Relaxed structures from a DFT study of Si at the coincidence interface of Ir(111) with N-terminated TiN(111)

They can include metastable forms and reference structures, such as a clean host or a free molecule. Learned potentials proposed many of the starting structures, and made any amorphous part.

A slab (Ir92N52SiTi39), relaxed in r2SCAN with the first 42 atoms held:
184
Lattice="10.8748 0 0 -5.4374 9.4178 0 0 0 32.82" pbc="T T F"
Ti 7.55 0.943 12.436
Ti 2.505 2.425 12.401
Ti 5.468 3.04 12.425
Ti 3.389 5.272 12.439
Ti 1.255 7.512 12.445
Ti 4.16 8.182 12.442
Ti -3.866 8.955 12.449
Ti 4.538 0.226 12.466
Ti -0.409 1.743 12.467
Ti 8.428 3.881 12.514
Ti 0.479 4.67 12.451
Ti 6.262 5.952 12.511
Ti -1.74 6.808 12.533
N 2.851 0.74 13.329
N 0.884 2.955 13.33
N 3.794 3.553 13.324
N 10.812 0.065 13.394
N 5.825 1.366 13.387
N 6.695 4.219 13.409
N -1.159 5.136 13.415
N 1.765 5.807 13.392
N 4.616 6.474 13.442
N -3.465 7.292 13.416
N -0.461 7.974 13.44
N 8.801 2.199 13.454
N 2.506 8.688 13.609
Ir -0.15 0.739 15.307
Ir 2.589 0.84 15.314
Ir 7.947 0.832 15.347
Ir 5.299 0.951 15.302
Ir -1.645 3.09 15.284
Ir 1.109 3.146 15.314
Ir 3.842 3.274 15.309
Ir 6.533 3.368 15.304
Ir -0.319 5.431 15.304
Ir 2.393 5.567 15.305
Ir 5.172 5.687 15.282
Ir -4.112 7.881 15.308
Ir -1.414 7.909 15.284
Ir 1.184 7.924 15.351
Ir 3.858 7.929 15.352
Ir -2.922 5.562 15.462
N 2.925 0.716 6.504
N 5.857 1.442 6.509
N 8.78 2.174 6.516
N 0.831 2.898 6.504
N 3.767 3.619 6.501
N 6.696 4.344 6.516
N -1.258 5.071 6.519
N 1.671 5.795 6.51
N 4.605 6.518 6.514
N -3.348 7.238 6.519
N -0.422 7.961 6.517
N 2.508 8.69 6.512
N 5.434 9.414 6.511
Ti 1.253 1.207 7.239
Ti 4.18 1.926 7.234
Ti 2.092 4.101 7.236
Ti 5.021 4.828 7.249
Ti 2.931 7 7.25
Ti 9.198 0.483 7.252
Ti 7.103 2.654 7.256
Ti -0.842 3.379 7.256
Ti -2.929 5.551 7.268
Ti 0 6.269 7.261
Ti 5.859 7.729 7.259
Ti -2.092 8.445 7.256
Ti 0.834 9.168 7.252
N 4.594 0.233 8.787
N 7.529 0.962 8.792
N -0.42 1.693 8.787
N 2.507 2.411 8.778
N 5.444 3.137 8.788
N 8.366 3.868 8.808
N 0.41 4.591 8.793
N 3.35 5.306 8.783
N 6.28 6.03 8.807
N -1.682 6.755 8.812
N 1.251 7.483 8.794
N 4.181 8.206 8.792
N -3.767 8.923 8.794
Ti 10.838 0.026 9.908
Ti 2.919 0.706 9.874
Ti 5.848 1.399 9.902
Ti 8.749 2.167 9.927
Ti 0.819 2.911 9.877
Ti 3.782 3.62 9.865
Ti 6.695 4.334 9.919
Ti -1.253 5.077 9.928
Ti 1.711 5.805 9.905
Ti 4.616 6.544 9.922
Ti -3.357 7.244 9.926
Ti -0.401 7.939 9.932
Ti 2.51 8.685 9.914
N 9.194 0.479 11.139
N 1.239 1.211 11.084
N 4.182 1.914 11.078
N 7.115 2.635 11.124
N -0.84 3.385 11.119
N 2.101 4.109 11.08
N 5.026 4.822 11.108
N 0.012 6.288 11.13
N 2.932 7.006 11.136
N 5.836 7.729 11.126
N -2.102 8.445 11.119
N 0.84 9.166 11.138
N -2.93 5.551 11.16
Ir 1.197 0.065 17.501
Ir 3.901 0.078 17.518
Ir 6.591 0.082 17.529
Ir 9.327 0.066 17.526
Ir -0.203 2.395 17.503
Ir 2.517 2.421 17.494
Ir 7.92 2.41 17.499
Ir 5.213 2.456 17.502
Ir -1.572 4.73 17.54
Ir 1.135 4.746 17.502
Ir 3.848 4.79 17.51
Ir 6.555 4.808 17.538
Ir -0.177 7.114 17.515
Ir 2.507 7.116 17.53
Ir 5.24 7.163 17.5
Ir -2.876 7.147 17.557
Ir 1.157 1.639 19.722
Ir 3.876 1.65 19.742
Ir 6.592 1.646 19.715
Ir 9.31 1.633 19.721
Ir -0.207 3.984 19.725
Ir 2.512 3.988 19.741
Ir 5.235 3.997 19.743
Ir 7.947 3.987 19.73
Ir 1.162 6.339 19.733
Ir 6.585 6.342 19.743
Ir 3.872 6.351 19.733
Ir -2.92 8.696 19.746
Ir -0.189 8.707 19.741
Ir 2.521 8.698 19.72
Ir 5.237 8.699 19.712
Ir -1.564 6.341 19.754
Ir 2.514 0.84 21.938
Ir -0.208 0.852 21.945
Ir -0.216 5.559 21.938
Ir 5.24 0.851 21.956
Ir 7.957 0.853 21.952
Ir -1.568 3.203 21.952
Ir 1.161 3.204 21.951
Ir 3.872 3.201 21.979
Ir 6.579 3.214 21.956
Ir -2.923 5.559 21.971
Ir 2.513 5.566 21.972
Ir 5.24 5.565 21.972
Ir -4.279 7.92 21.956
Ir -1.559 7.913 21.988
Ir 1.164 7.918 21.961
Ir 3.88 7.904 21.956
Ir 1.142 0.079 24.15
Ir 3.884 0.083 24.149
Ir 1.175 4.779 24.137
Ir -2.923 7.132 24.149
Ir -0.183 7.127 24.146
Ir 6.61 0.078 24.15
Ir 9.32 0.071 24.169
Ir -0.223 2.41 24.198
Ir 2.527 2.437 24.151
Ir 7.955 2.425 24.173
Ir 5.239 2.463 24.19
Ir -1.565 4.757 24.154
Ir 3.869 4.773 24.235
Ir 6.541 4.774 24.204
Ir 2.556 7.117 24.185
Ir 5.211 7.09 24.197
Si 2.335 3.895 26.181
Ir 1.173 1.626 26.301
Ir 3.886 1.57 26.314
Ir 6.633 1.673 26.283
Ir 7.93 3.949 26.291
Ir -0.208 4.01 26.298
Ir -1.54 6.326 26.329
Ir 1.107 6.382 26.31
Ir 6.715 6.418 26.296
Ir -2.926 8.727 26.331
Ir -0.164 8.719 26.33
Ir 2.57 8.713 26.283
Ir 5.187 8.705 26.29

A slab (Ir92N52SiTi39), relaxed in r2SCAN with the first 42 atoms held:
184
Lattice="10.8748 0 0 -5.4374 9.4178 0 0 0 32.82" pbc="T T F"
Ti 7.55 0.943 12.436
Ti 2.505 2.425 12.401
Ti 5.468 3.04 12.425
Ti 3.389 5.272 12.439
Ti 1.255 7.512 12.445
Ti 4.16 8.182 12.442
Ti -3.866 8.955 12.449
Ti 4.538 0.226 12.466
Ti -0.409 1.743 12.467
Ti 8.428 3.881 12.514
Ti 0.479 4.67 12.451
Ti 6.262 5.952 12.511
Ti -1.74 6.808 12.533
N 2.851 0.74 13.329
N 0.884 2.955 13.33
N 3.794 3.553 13.324
N 10.812 0.065 13.394
N 5.825 1.366 13.387
N 6.695 4.219 13.409
N -1.159 5.136 13.415
N 1.765 5.807 13.392
N 4.616 6.474 13.442
N -3.465 7.292 13.416
N -0.461 7.974 13.44
N 8.801 2.199 13.454
N 2.506 8.688 13.609
Ir -0.15 0.739 15.307
Ir 2.589 0.84 15.314
Ir 7.947 0.832 15.347
Ir 5.299 0.951 15.302
Ir -1.645 3.09 15.284
Ir 1.109 3.146 15.314
Ir 3.842 3.274 15.309
Ir 6.533 3.368 15.304
Ir -0.319 5.431 15.304
Ir 2.393 5.567 15.305
Ir 5.172 5.687 15.282
Ir -4.112 7.881 15.308
Ir -1.414 7.909 15.284
Ir 1.184 7.924 15.351
Ir 3.858 7.929 15.352
Ir -2.922 5.562 15.462
N 2.925 0.716 6.504
N 5.857 1.442 6.509
N 8.78 2.174 6.516
N 0.831 2.898 6.504
N 3.767 3.619 6.5
N 6.696 4.344 6.516
N -1.258 5.071 6.519
N 1.671 5.795 6.51
N 4.605 6.517 6.514
N -3.348 7.238 6.519
N -0.422 7.961 6.517
N 2.508 8.69 6.511
N 5.434 9.413 6.511
Ti 1.253 1.207 7.239
Ti 4.18 1.926 7.234
Ti 2.092 4.101 7.236
Ti 5.021 4.828 7.249
Ti 2.931 7 7.25
Ti 9.198 0.482 7.252
Ti 7.103 2.654 7.256
Ti -0.842 3.379 7.256
Ti -2.929 5.551 7.267
Ti 0 6.269 7.261
Ti 5.859 7.729 7.258
Ti -2.092 8.445 7.256
Ti 0.834 9.168 7.251
N 4.594 0.233 8.787
N 7.529 0.961 8.792
N -0.42 1.693 8.786
N 2.508 2.41 8.778
N 5.444 3.137 8.788
N 8.366 3.869 8.808
N 0.41 4.591 8.793
N 3.35 5.306 8.782
N 6.28 6.03 8.807
N -1.682 6.755 8.812
N 1.252 7.483 8.793
N 4.181 8.206 8.792
N -3.767 8.923 8.794
Ti 10.839 0.026 9.909
Ti 2.919 0.706 9.874
Ti 5.849 1.399 9.902
Ti 8.75 2.166 9.926
Ti 0.819 2.91 9.877
Ti 3.782 3.62 9.864
Ti 6.695 4.333 9.919
Ti -1.253 5.077 9.927
Ti 1.711 5.804 9.905
Ti 4.616 6.544 9.922
Ti -3.357 7.244 9.925
Ti -0.401 7.939 9.931
Ti 2.51 8.685 9.913
N 9.193 0.479 11.139
N 1.239 1.211 11.084
N 4.182 1.914 11.078
N 7.115 2.635 11.124
N -0.839 3.385 11.118
N 2.102 4.109 11.08
N 5.026 4.821 11.108
N 0.012 6.288 11.129
N 2.932 7.006 11.136
N 5.837 7.728 11.126
N -2.102 8.446 11.119
N 0.84 9.165 11.138
N -2.93 5.551 11.16
Ir 1.198 0.069 17.504
Ir 3.899 0.082 17.515
Ir 6.591 0.082 17.527
Ir 9.327 0.065 17.527
Ir -0.205 2.394 17.508
Ir 2.516 2.421 17.502
Ir 7.92 2.409 17.498
Ir 5.214 2.455 17.504
Ir -1.572 4.728 17.541
Ir 1.131 4.745 17.503
Ir 3.848 4.789 17.51
Ir 6.552 4.806 17.538
Ir -2.877 7.149 17.547
Ir -0.175 7.114 17.51
Ir 2.507 7.12 17.531
Ir 5.239 7.164 17.5
Ir 1.146 1.632 19.741
Ir 6.595 1.644 19.715
Ir 9.307 1.631 19.725
Ir -0.216 3.986 19.729
Ir 2.501 3.988 19.725
Ir 5.235 3.996 19.741
Ir 7.948 3.988 19.732
Ir -1.567 6.343 19.747
Ir 1.157 6.342 19.728
Ir 6.59 6.345 19.73
Ir 3.873 6.354 19.73
Ir -2.921 8.691 19.744
Ir -0.192 8.709 19.731
Ir 2.519 8.703 19.728
Ir 5.238 8.699 19.713
Ir 3.876 1.644 19.752
Ir 5.24 0.858 21.95
Ir 6.583 3.211 21.946
Ir 2.516 5.547 21.93
Ir -0.207 0.847 21.96
Ir 7.962 0.849 21.974
Ir 2.513 0.856 21.968
Ir -1.568 3.2 21.961
Ir 1.154 3.203 21.962
Ir 3.872 3.2 21.967
Ir -2.917 5.561 21.961
Ir -0.198 5.554 21.962
Ir 5.235 5.565 21.97
Ir -4.279 7.92 21.956
Ir -1.558 7.911 21.971
Ir 1.16 7.935 21.953
Ir 3.876 7.907 21.958
Ir 3.899 0.076 24.135
Ir 2.519 2.44 24.15
Ir 1.181 4.794 24.142
Ir -2.911 7.13 24.137
Ir 2.523 7.116 24.146
Ir 9.302 0.049 24.213
Ir 1.132 0.068 24.155
Ir 6.628 0.095 24.209
Ir -0.244 2.393 24.207
Ir 7.949 2.41 24.204
Ir 5.227 2.471 24.171
Ir -1.568 4.753 24.155
Ir 3.884 4.769 24.179
Ir 6.555 4.779 24.183
Ir 5.201 7.093 24.196
Ir -0.165 7.16 24.156
Ir 1.182 1.615 26.302
Ir 3.837 1.637 26.296
Ir 6.457 1.786 26.267
Ir 2.407 3.927 26.293
Ir -0.207 4.037 26.3
Ir 7.94 3.994 26.29
Ir 1.176 6.34 26.309
Ir -1.51 6.355 26.338
Ir 6.763 6.382 26.297
Si 3.158 7.823 26.304
Ir 5.361 8.65 26.338
Ir -2.852 8.711 26.328
Ir -0.19 8.741 26.31

A slab (Ir92N52SiTi39), relaxed in r2SCAN with the first 42 atoms held:
184
Lattice="10.8748 0 0 -5.4374 9.4178 0 0 0 32.82" pbc="T T F"
Ti 7.55 0.943 12.436
Ti 2.505 2.425 12.401
Ti 5.468 3.04 12.425
Ti 3.389 5.272 12.439
Ti 1.255 7.512 12.445
Ti 4.16 8.182 12.442
Ti -3.866 8.955 12.449
Ti 4.538 0.226 12.466
Ti -0.409 1.743 12.467
Ti 8.428 3.881 12.514
Ti 0.479 4.67 12.451
Ti 6.262 5.952 12.511
Ti -1.74 6.808 12.533
N 2.851 0.74 13.329
N 0.884 2.955 13.33
N 3.794 3.553 13.324
N 10.812 0.065 13.394
N 5.825 1.366 13.387
N 6.695 4.219 13.409
N -1.159 5.136 13.415
N 1.765 5.807 13.392
N 4.616 6.474 13.442
N -3.465 7.292 13.416
N -0.461 7.974 13.44
N 8.801 2.199 13.454
N 2.506 8.688 13.609
Ir -0.15 0.739 15.307
Ir 2.589 0.84 15.314
Ir 7.947 0.832 15.347
Ir 5.299 0.951 15.302
Ir -1.645 3.09 15.284
Ir 1.109 3.146 15.314
Ir 3.842 3.274 15.309
Ir 6.533 3.368 15.304
Ir -0.319 5.431 15.304
Ir 2.393 5.567 15.305
Ir 5.172 5.687 15.282
Ir -4.112 7.881 15.308
Ir -1.414 7.909 15.284
Ir 1.184 7.924 15.351
Ir 3.858 7.929 15.352
Ir -2.922 5.562 15.462
Si 8.362 3.868 5.5
N 8.743 2.337 6.408
N 6.853 4.297 6.416
N -1.379 4.955 6.413
N 10.846 0.023 6.489
N 2.924 0.714 6.492
N 5.868 1.437 6.547
N 0.829 2.91 6.545
N 3.804 3.627 6.481
N 1.653 5.793 6.486
N 4.617 6.501 6.491
N -0.433 7.924 6.494
N 2.516 8.707 6.486
N -3.358 7.228 6.558
Ti 9.18 0.527 7.211
Ti 2.13 4.115 7.246
Ti 5.066 4.822 7.215
Ti -0.028 6.229 7.218
Ti 2.932 7 7.237
Ti 1.262 1.199 7.257
Ti 4.167 1.921 7.252
Ti 5.827 7.755 7.267
Ti -2.088 8.454 7.273
Ti 0.829 9.124 7.26
Ti 7.024 2.568 7.473
Ti -0.734 3.349 7.477
Ti -2.96 5.66 7.49
N -0.44 1.695 8.747
N 3.346 5.304 8.737
N 1.253 7.489 8.749
N 4.185 8.202 8.746
N 4.588 0.22 8.768
N 7.546 0.966 8.751
N 2.525 2.41 8.76
N 5.456 3.149 8.751
N 0.401 4.605 8.754
N 6.275 6.014 8.768
N -1.676 6.74 8.771
N -3.777 8.938 8.776
N 8.37 3.87 8.858
Ti 10.833 0.051 9.898
Ti 2.919 0.706 9.883
Ti 5.843 1.38 9.932
Ti 0.849 2.914 9.92
Ti 3.809 3.613 9.865
Ti 1.712 5.788 9.881
Ti 4.626 6.554 9.904
Ti -0.421 7.925 9.922
Ti 2.496 8.693 9.897
Ti 8.759 2.181 9.977
Ti 6.713 4.328 9.98
Ti -1.261 5.076 9.984
Ti -3.376 7.262 9.965
N 9.193 0.47 11.137
N 1.243 1.209 11.087
N 4.178 1.913 11.08
N 7.111 2.627 11.139
N -0.827 3.382 11.134
N 2.109 4.115 11.079
N 5.019 4.825 11.107
N 0.021 6.292 11.129
N 2.931 7.008 11.119
N 5.826 7.73 11.127
N -2.101 8.45 11.121
N 0.844 9.156 11.138
N -2.931 5.56 11.174
Ir 1.196 0.066 17.501
Ir 3.902 0.078 17.517
Ir 6.585 0.08 17.541
Ir 9.325 0.064 17.527
Ir -0.205 2.394 17.502
Ir 2.515 2.421 17.494
Ir 7.919 2.407 17.498
Ir 5.21 2.453 17.506
Ir -1.571 4.727 17.541
Ir 1.134 4.744 17.503
Ir 3.847 4.791 17.505
Ir 6.55 4.806 17.534
Ir -2.876 7.148 17.547
Ir -0.176 7.115 17.513
Ir 2.503 7.117 17.533
Ir 5.237 7.162 17.495
Ir 1.154 1.637 19.722
Ir 3.87 1.647 19.742
Ir 9.307 1.631 19.719
Ir 6.586 1.654 19.721
Ir -0.211 3.986 19.725
Ir 2.51 3.987 19.733
Ir 5.235 4 19.742
Ir 7.947 3.99 19.728
Ir -1.575 6.337 19.749
Ir 1.157 6.336 19.733
Ir 3.875 6.349 19.731
Ir 6.59 6.346 19.734
Ir -2.929 8.69 19.742
Ir 2.523 8.69 19.726
Ir 5.24 8.698 19.71
Ir -0.2 8.701 19.756
Ir 7.948 0.848 21.942
Ir -0.209 0.854 21.942
Ir -1.569 3.203 21.949
Ir 6.579 3.203 21.948
Ir 3.872 7.911 21.948
Ir 2.511 0.858 21.957
Ir 5.231 0.855 21.969
Ir 1.167 3.207 21.95
Ir 3.876 3.207 21.971
Ir -0.202 5.549 21.956
Ir -2.928 5.56 21.974
Ir 2.52 5.567 21.967
Ir 5.238 5.566 21.973
Ir -4.28 7.917 21.96
Ir -1.566 7.91 21.968
Ir 1.162 7.908 21.972
Ir 3.879 0.057 24.133
Ir 6.592 0.068 24.137
Ir 9.3 0.085 24.147
Ir 7.954 2.404 24.15
Ir 1.182 4.787 24.144
Ir -0.206 7.135 24.13
Ir 1.129 0.037 24.164
Ir -0.222 2.415 24.16
Ir 2.538 2.434 24.156
Ir 5.238 2.476 24.204
Ir -1.605 4.769 24.169
Ir 3.907 4.797 24.201
Ir 6.567 4.793 24.2
Ir -2.972 7.105 24.211
Ir 2.563 7.111 24.198
Ir 5.236 7.106 24.194
Ir 1.18 1.61 26.298
Ir 3.846 1.594 26.297
Ir 6.623 1.646 26.276
Ir 8.037 3.796 26.268
Ir 2.416 3.935 26.279
Ir -0.216 4.027 26.298
Ir 1.106 6.342 26.294
Ir -1.529 6.359 26.288
Ir -2.897 8.72 26.291
Ir -0.194 8.706 26.323
Ir 2.538 8.72 26.275
Ir 5.106 8.878 26.268

A slab (Ir92N52SiTi39), relaxed in r2SCAN with the first 42 atoms held:
184
Lattice="10.8748 0 0 -5.4374 9.4178 0 0 0 32.82" pbc="T T F"
Ti 7.55 0.943 12.436
Ti 2.505 2.425 12.401
Ti 5.468 3.04 12.425
Ti 3.389 5.272 12.439
Ti 1.255 7.512 12.445
Ti 4.16 8.182 12.442
Ti -3.866 8.955 12.449
Ti 4.538 0.226 12.466
Ti -0.409 1.743 12.467
Ti 8.428 3.881 12.514
Ti 0.479 4.67 12.451
Ti 6.262 5.952 12.511
Ti -1.74 6.808 12.533
N 2.851 0.74 13.329
N 0.884 2.955 13.33
N 3.794 3.553 13.324
N 10.812 0.065 13.394
N 5.825 1.366 13.387
N 6.695 4.219 13.409
N -1.159 5.136 13.415
N 1.765 5.807 13.392
N 4.616 6.474 13.442
N -3.465 7.292 13.416
N -0.461 7.974 13.44
N 8.801 2.199 13.454
N 2.506 8.688 13.609
Ir -0.15 0.739 15.307
Ir 2.589 0.84 15.314
Ir 7.947 0.832 15.347
Ir 5.299 0.951 15.302
Ir -1.645 3.09 15.284
Ir 1.109 3.146 15.314
Ir 3.842 3.274 15.309
Ir 6.533 3.368 15.304
Ir -0.319 5.431 15.304
Ir 2.393 5.567 15.305
Ir 5.172 5.687 15.282
Ir -4.112 7.881 15.308
Ir -1.414 7.909 15.284
Ir 1.184 7.924 15.351
Ir 3.858 7.929 15.352
Ir -2.922 5.562 15.462
N 2.924 0.715 6.504
N 5.857 1.442 6.509
N 8.78 2.173 6.516
N 0.831 2.898 6.504
N 3.767 3.619 6.501
N 6.696 4.344 6.516
N -1.259 5.071 6.519
N 1.671 5.795 6.51
N 4.605 6.517 6.514
N -3.348 7.238 6.519
N -0.422 7.961 6.517
N 2.508 8.69 6.512
N 5.434 9.413 6.512
Ti 1.253 1.207 7.239
Ti 4.179 1.926 7.234
Ti 2.092 4.101 7.236
Ti 5.02 4.828 7.249
Ti 2.931 7 7.25
Ti 9.198 0.482 7.252
Ti 7.103 2.653 7.256
Ti -0.842 3.379 7.256
Ti -2.929 5.551 7.268
Ti 0 6.269 7.261
Ti 5.859 7.729 7.259
Ti -2.092 8.445 7.256
Ti 0.834 9.168 7.251
N 4.594 0.233 8.787
N 7.529 0.961 8.792
N -0.42 1.693 8.787
N 2.508 2.41 8.777
N 5.444 3.137 8.788
N 8.366 3.868 8.807
N 0.41 4.591 8.793
N 3.35 5.306 8.783
N 6.28 6.029 8.807
N -1.682 6.755 8.811
N 1.252 7.483 8.794
N 4.181 8.206 8.792
N -3.767 8.923 8.794
Ti 10.839 0.026 9.908
Ti 2.919 0.707 9.874
Ti 5.849 1.399 9.902
Ti 8.75 2.167 9.926
Ti 0.819 2.911 9.877
Ti 3.782 3.62 9.864
Ti 6.694 4.334 9.918
Ti -1.253 5.077 9.928
Ti 1.711 5.805 9.904
Ti 4.615 6.544 9.922
Ti -3.357 7.245 9.926
Ti -0.402 7.939 9.931
Ti 2.511 8.686 9.914
N 9.193 0.479 11.139
N 1.239 1.211 11.084
N 4.182 1.914 11.078
N 7.116 2.635 11.123
N -0.84 3.384 11.118
N 2.102 4.108 11.08
N 5.026 4.821 11.108
N 0.012 6.288 11.13
N 2.931 7.006 11.136
N 5.836 7.729 11.127
N -2.101 8.445 11.119
N 0.84 9.166 11.138
N -2.93 5.551 11.16
Ir 1.194 0.069 17.503
Ir 3.901 0.08 17.517
Ir 6.589 0.082 17.527
Ir 9.326 0.067 17.526
Ir -0.203 2.394 17.517
Ir 2.515 2.422 17.496
Ir 7.921 2.409 17.497
Ir 5.213 2.455 17.5
Ir -1.57 4.726 17.541
Ir 1.135 4.744 17.504
Ir 3.848 4.79 17.509
Ir 6.552 4.806 17.538
Ir -2.874 7.15 17.543
Ir -0.174 7.114 17.514
Ir 2.507 7.118 17.529
Ir 5.239 7.163 17.5
Ir 1.158 1.638 19.734
Ir 3.874 1.644 19.741
Ir 6.589 1.646 19.713
Ir 9.304 1.63 19.732
Ir -0.211 3.988 19.735
Ir 2.512 3.989 19.735
Ir 5.235 3.997 19.741
Ir 7.947 3.989 19.729
Ir -1.569 6.344 19.747
Ir 1.158 6.34 19.733
Ir 6.588 6.346 19.73
Ir 3.871 6.351 19.73
Ir -2.92 8.691 19.739
Ir -0.19 8.707 19.746
Ir 2.517 8.696 19.718
Ir 5.239 8.7 19.712
Ir 2.498 0.867 21.942
Ir 7.963 0.856 21.941
Ir -0.201 5.533 21.941
Ir -4.278 7.923 21.947
Ir -0.212 0.85 21.961
Ir 5.239 0.851 21.96
Ir -1.573 3.2 21.967
Ir 1.168 3.208 21.967
Ir 3.875 3.199 21.972
Ir 6.581 3.207 21.95
Ir -2.92 5.558 21.96
Ir 2.513 5.569 21.967
Ir 5.235 5.563 21.971
Ir -1.566 7.91 21.976
Ir 1.162 7.918 21.963
Ir 3.876 7.91 21.951
Ir 1.139 0.072 24.14
Ir 3.9 0.061 24.148
Ir -1.57 4.758 24.147
Ir 1.166 4.796 24.143
Ir -2.928 7.129 24.135
Ir -0.193 7.147 24.146
Ir 6.599 0.069 24.162
Ir 9.305 0.077 24.174
Ir -0.231 2.408 24.209
Ir 2.538 2.417 24.157
Ir 7.953 2.409 24.178
Ir 5.235 2.459 24.199
Ir 3.878 4.78 24.194
Ir 6.548 4.767 24.186
Ir 2.55 7.113 24.194
Ir 5.208 7.1 24.179
Si -0.299 8.648 26.233
Ir 1.211 1.597 26.303
Ir 3.902 1.609 26.316
Ir 6.602 1.659 26.307
Ir 2.389 3.918 26.292
Ir 7.913 3.954 26.289
Ir -0.21 4.06 26.302
Ir -1.577 6.328 26.334
Ir 1.147 6.388 26.313
Ir 6.693 6.406 26.29
Ir -2.941 8.695 26.338
Ir 2.544 8.692 26.306
Ir 5.185 8.687 26.288

A slab (Ir92N52SiTi39), relaxed in r2SCAN with the first 42 atoms held:
184
Lattice="10.8748 0 0 -5.4374 9.4178 0 0 0 32.82" pbc="T T F"
Ti 7.55 0.943 12.436
Ti 2.505 2.425 12.401
Ti 5.468 3.04 12.425
Ti 3.389 5.272 12.439
Ti 1.255 7.512 12.445
Ti 4.16 8.182 12.442
Ti -3.866 8.955 12.449
Ti 4.538 0.226 12.466
Ti -0.409 1.743 12.467
Ti 8.428 3.881 12.514
Ti 0.479 4.67 12.451
Ti 6.262 5.952 12.511
Ti -1.74 6.808 12.533
N 2.851 0.74 13.329
N 0.884 2.955 13.33
N 3.794 3.553 13.324
N 10.812 0.065 13.394
N 5.825 1.366 13.387
N 6.695 4.219 13.409
N -1.159 5.136 13.415
N 1.765 5.807 13.392
N 4.616 6.474 13.442
N -3.465 7.292 13.416
N -0.461 7.974 13.44
N 8.801 2.199 13.454
N 2.506 8.688 13.609
Ir -0.15 0.739 15.307
Ir 2.589 0.84 15.314
Ir 7.947 0.832 15.347
Ir 5.299 0.951 15.302
Ir -1.645 3.09 15.284
Ir 1.109 3.146 15.314
Ir 3.842 3.274 15.309
Ir 6.533 3.368 15.304
Ir -0.319 5.431 15.304
Ir 2.393 5.567 15.305
Ir 5.172 5.687 15.282
Ir -4.112 7.881 15.308
Ir -1.414 7.909 15.284
Ir 1.184 7.924 15.351
Ir 3.858 7.929 15.352
Ir -2.922 5.562 15.462
N 2.924 0.715 6.504
N 5.857 1.442 6.509
N 8.78 2.173 6.516
N 0.831 2.898 6.504
N 3.767 3.619 6.501
N 6.696 4.344 6.516
N -1.259 5.071 6.519
N 1.671 5.795 6.51
N 4.605 6.517 6.514
N -3.348 7.238 6.519
N -0.422 7.961 6.517
N 2.508 8.69 6.512
N 5.434 9.413 6.512
Ti 1.253 1.207 7.239
Ti 4.18 1.926 7.234
Ti 2.092 4.101 7.236
Ti 5.02 4.828 7.249
Ti 2.931 7 7.25
Ti 9.198 0.482 7.252
Ti 7.103 2.653 7.256
Ti -0.842 3.379 7.256
Ti -2.929 5.551 7.268
Ti 0 6.269 7.261
Ti 5.859 7.729 7.259
Ti -2.092 8.445 7.256
Ti 0.834 9.167 7.251
N 4.594 0.233 8.787
N 7.529 0.961 8.792
N -0.42 1.693 8.787
N 2.508 2.41 8.778
N 5.444 3.137 8.788
N 8.366 3.868 8.808
N 0.41 4.591 8.793
N 3.35 5.306 8.783
N 6.28 6.03 8.807
N -1.682 6.755 8.812
N 1.252 7.483 8.793
N 4.181 8.206 8.792
N -3.767 8.924 8.794
Ti 10.839 0.026 9.908
Ti 2.919 0.706 9.874
Ti 5.848 1.399 9.902
Ti 8.75 2.167 9.926
Ti 0.819 2.911 9.878
Ti 3.781 3.62 9.864
Ti 6.694 4.334 9.918
Ti -1.253 5.076 9.928
Ti 1.711 5.805 9.905
Ti 4.616 6.544 9.922
Ti -3.357 7.244 9.926
Ti -0.402 7.939 9.931
Ti 2.51 8.686 9.914
N 9.194 0.479 11.139
N 1.239 1.211 11.084
N 4.182 1.914 11.078
N 7.115 2.635 11.123
N -0.84 3.385 11.118
N 2.102 4.109 11.08
N 5.026 4.821 11.108
N 0.012 6.288 11.13
N 2.931 7.006 11.136
N 5.836 7.729 11.127
N -2.101 8.445 11.119
N 0.84 9.166 11.138
N -2.93 5.551 11.16
Ir 1.196 0.066 17.502
Ir 3.902 0.079 17.515
Ir 6.586 0.08 17.541
Ir 9.324 0.065 17.527
Ir -0.205 2.393 17.504
Ir 2.515 2.421 17.496
Ir 7.919 2.408 17.498
Ir 5.214 2.453 17.504
Ir -1.571 4.727 17.541
Ir 1.135 4.744 17.504
Ir 3.849 4.791 17.509
Ir 6.552 4.807 17.537
Ir -2.875 7.148 17.545
Ir -0.174 7.114 17.512
Ir 2.506 7.12 17.532
Ir 5.239 7.163 17.499
Ir 1.156 1.637 19.725
Ir 3.872 1.647 19.742
Ir 9.312 1.634 19.721
Ir 6.593 1.651 19.724
Ir -0.209 3.986 19.728
Ir 2.509 3.987 19.735
Ir 5.233 3.996 19.741
Ir 7.949 3.991 19.732
Ir -1.57 6.34 19.745
Ir 1.159 6.337 19.733
Ir 3.871 6.349 19.731
Ir 6.587 6.345 19.736
Ir -2.923 8.693 19.737
Ir -0.19 8.707 19.746
Ir 2.524 8.697 19.729
Ir 5.242 8.7 19.713
Ir 6.582 3.205 21.949
Ir -4.275 7.921 21.948
Ir -1.537 7.926 21.935
Ir 3.873 7.914 21.948
Ir -0.211 0.852 21.954
Ir 2.509 0.857 21.961
Ir 5.243 0.857 21.967
Ir 7.955 0.854 21.959
Ir -1.571 3.201 21.96
Ir 1.162 3.204 21.955
Ir 3.876 3.199 21.972
Ir -0.203 5.548 21.96
Ir -2.92 5.562 21.962
Ir 2.514 5.569 21.967
Ir 5.236 5.564 21.97
Ir 1.17 7.918 21.971
Ir 3.881 0.055 24.137
Ir 1.173 4.786 24.144
Ir -2.932 7.127 24.14
Ir -0.206 7.137 24.134
Ir 1.13 0.053 24.158
Ir 6.603 0.073 24.171
Ir 9.312 0.07 24.183
Ir -0.241 2.402 24.2
Ir 2.533 2.426 24.157
Ir 7.949 2.422 24.186
Ir 5.235 2.465 24.199
Ir -1.589 4.761 24.164
Ir 3.877 4.779 24.185
Ir 6.539 4.788 24.194
Ir 2.551 7.111 24.192
Ir 5.214 7.087 24.181
Si 6.795 6.463 26.198
Ir 1.187 1.588 26.306
Ir 3.854 1.611 26.306
Ir 6.608 1.666 26.296
Ir 2.385 3.915 26.28
Ir -0.23 4.04 26.305
Ir 7.899 3.984 26.294
Ir -1.522 6.347 26.327
Ir 1.127 6.34 26.303
Ir -2.9 8.729 26.329
Ir -0.201 8.699 26.327
Ir 2.55 8.695 26.295
Ir 5.199 8.652 26.291
